Relaxed structures from a DFT study of Si2H6 adsorbed on Si(110), with one H on each top Si atom

They can include metastable forms and reference structures, such as a clean host or a free molecule. Learned potentials proposed many of the starting structures, and made any amorphous part.

A slab (H30Si62), relaxed in r2SCAN+rVV10 with the first 24 atoms held:
92
Lattice="11.531 0 0 0 10.8715 0 0 0 31" pbc="T T F"
H 0 0.874 5
H 3.844 0.874 5
H 7.687 0.874 5
H 1.922 3.203 5
H 5.766 3.203 5
H 9.609 3.203 5
H 0 6.309 5
H 3.844 6.309 5
H 7.687 6.309 5
H 1.922 8.639 5
H 5.766 8.639 5
H 9.609 8.639 5
Si 0 0 6.214
Si 3.844 0 6.214
Si 7.687 0 6.214
Si 1.922 4.077 6.214
Si 5.766 4.077 6.214
Si 9.609 4.077 6.214
Si 0 5.436 6.214
Si 3.844 5.436 6.214
Si 7.687 5.436 6.214
Si 1.922 9.513 6.214
Si 5.766 9.513 6.214
Si 9.609 9.513 6.214
Si 0 1.359 8.129
Si 3.843 1.359 8.129
Si 7.687 1.359 8.129
Si 1.922 2.718 8.128
Si 5.765 2.717 8.126
Si 9.609 2.718 8.129
Si 0 6.795 8.129
Si 3.844 6.796 8.129
Si 7.688 6.796 8.127
Si 1.922 8.154 8.129
Si 5.765 8.154 8.129
Si 9.609 8.154 8.129
Si 0 0 10.049
Si 3.844 0 10.048
Si 7.687 -0.001 10.049
Si 1.921 4.078 10.046
Si 5.765 4.079 10.041
Si 9.609 4.078 10.047
Si 0 5.437 10.049
Si 3.843 5.436 10.049
Si 7.687 5.437 10.045
Si 1.922 9.512 10.05
Si 9.609 9.513 10.048
Si 5.765 9.512 10.05
Si 0 1.36 11.968
Si 3.844 1.361 11.967
Si 7.688 1.359 11.967
Si 1.921 2.72 11.965
Si 5.766 2.719 11.957
Si 9.609 2.72 11.968
Si -0.001 6.796 11.969
Si 3.844 6.79 11.973
Si 7.687 6.793 11.965
Si 1.923 8.153 11.971
Si 5.764 8.153 11.971
Si 9.608 8.154 11.969
Si 1.918 4.081 13.88
Si 5.768 4.082 13.868
Si 9.609 4.085 13.881
Si -0.001 5.428 13.88
Si 3.843 5.42 13.887
Si 7.688 5.429 13.877
Si 1.923 9.524 13.88
Si 5.765 9.523 13.882
Si 9.607 9.523 13.88
Si -0.001 10.864 13.879
Si 3.844 10.868 13.88
Si 7.686 10.867 13.881
H -0.001 0.867 15.092
H 3.843 0.874 15.091
H 7.686 0.871 15.093
H 1.904 3.196 15.084
H 5.777 3.177 15.059
H 9.612 3.207 15.091
H 0.001 6.301 15.093
H 3.852 6.299 15.096
H 7.683 6.318 15.078
H 9.607 8.649 15.093
H 1.924 8.651 15.094
H 5.764 8.65 15.096
H 3.786 3.985 16.793
H 7.618 4.133 16.909
H 4.882 2.017 17.657
H 6.47 6.074 17.767
Si 4.652 3.467 17.882
Si 6.689 4.617 17.961
H 3.93 3.637 19.17
H 7.332 4.408 19.284

A slab (H30Si62), relaxed in r2SCAN+rVV10 with the first 24 atoms held:
92
Lattice="11.531 0 0 0 10.8715 0 0 0 31" pbc="T T F"
H 0 0.874 5
H 3.844 0.874 5
H 7.687 0.874 5
H 1.922 3.203 5
H 5.766 3.203 5
H 9.609 3.203 5
H 0 6.309 5
H 3.844 6.309 5
H 7.687 6.309 5
H 1.922 8.639 5
H 5.766 8.639 5
H 9.609 8.639 5
Si 0 0 6.214
Si 3.844 0 6.214
Si 7.687 0 6.214
Si 1.922 4.077 6.214
Si 5.766 4.077 6.214
Si 9.609 4.077 6.214
Si 0 5.436 6.214
Si 3.844 5.436 6.214
Si 7.687 5.436 6.214
Si 1.922 9.513 6.214
Si 5.766 9.513 6.214
Si 9.609 9.513 6.214
Si 0 1.359 8.129
Si 3.844 1.359 8.129
Si 7.688 1.359 8.129
Si 1.922 2.718 8.129
Si 5.766 2.717 8.127
Si 9.609 2.718 8.129
Si 0 6.795 8.129
Si 3.844 6.796 8.128
Si 7.688 6.796 8.127
Si 1.922 8.154 8.129
Si 5.766 8.155 8.129
Si 9.609 8.154 8.128
Si -0.001 0.001 10.049
Si 3.844 0 10.048
Si 1.922 4.076 10.048
Si 5.765 4.076 10.045
Si 9.609 4.076 10.049
Si 0 5.435 10.047
Si 3.844 5.436 10.046
Si 7.687 5.434 10.042
Si 1.922 9.514 10.048
Si 5.766 9.514 10.049
Si 9.609 9.513 10.047
Si 7.688 0.002 10.05
Si -0.001 1.361 11.969
Si 3.845 1.358 11.969
Si 7.688 1.36 11.973
Si 1.923 2.718 11.969
Si 5.765 2.72 11.965
Si 9.609 2.722 11.974
Si 0 6.795 11.965
Si 3.844 6.794 11.966
Si 7.687 6.794 11.959
Si 1.922 8.154 11.967
Si 5.765 8.154 11.968
Si 9.609 8.153 11.966
Si 1.922 4.086 13.878
Si 5.761 4.084 13.878
Si 9.612 4.091 13.887
Si 0.004 5.433 13.879
Si 3.842 5.43 13.879
Si 7.684 5.426 13.867
Si 1.922 9.521 13.879
Si 5.767 9.517 13.882
Si 9.61 9.519 13.877
Si 0 10.863 13.878
Si 3.846 10.861 13.88
Si 7.688 10.861 13.884
H 3.846 0.863 15.093
H 7.689 0.864 15.097
H 11.529 0.863 15.092
H 1.921 3.213 15.092
H 5.761 3.197 15.08
H 9.609 3.218 15.1
H 0.014 6.313 15.087
H 3.838 6.309 15.088
H 7.677 6.329 15.061
H 1.921 8.647 15.092
H 5.766 8.639 15.093
H 9.616 8.64 15.086
H 9.67 6.615 16.937
H 5.777 5.541 16.953
H 7.572 3.949 17.173
H 7.9 8.187 17.395
Si 6.959 5.165 17.77
Si 8.524 6.911 17.833
H 6.491 4.829 19.14
H 9.045 7.092 19.213
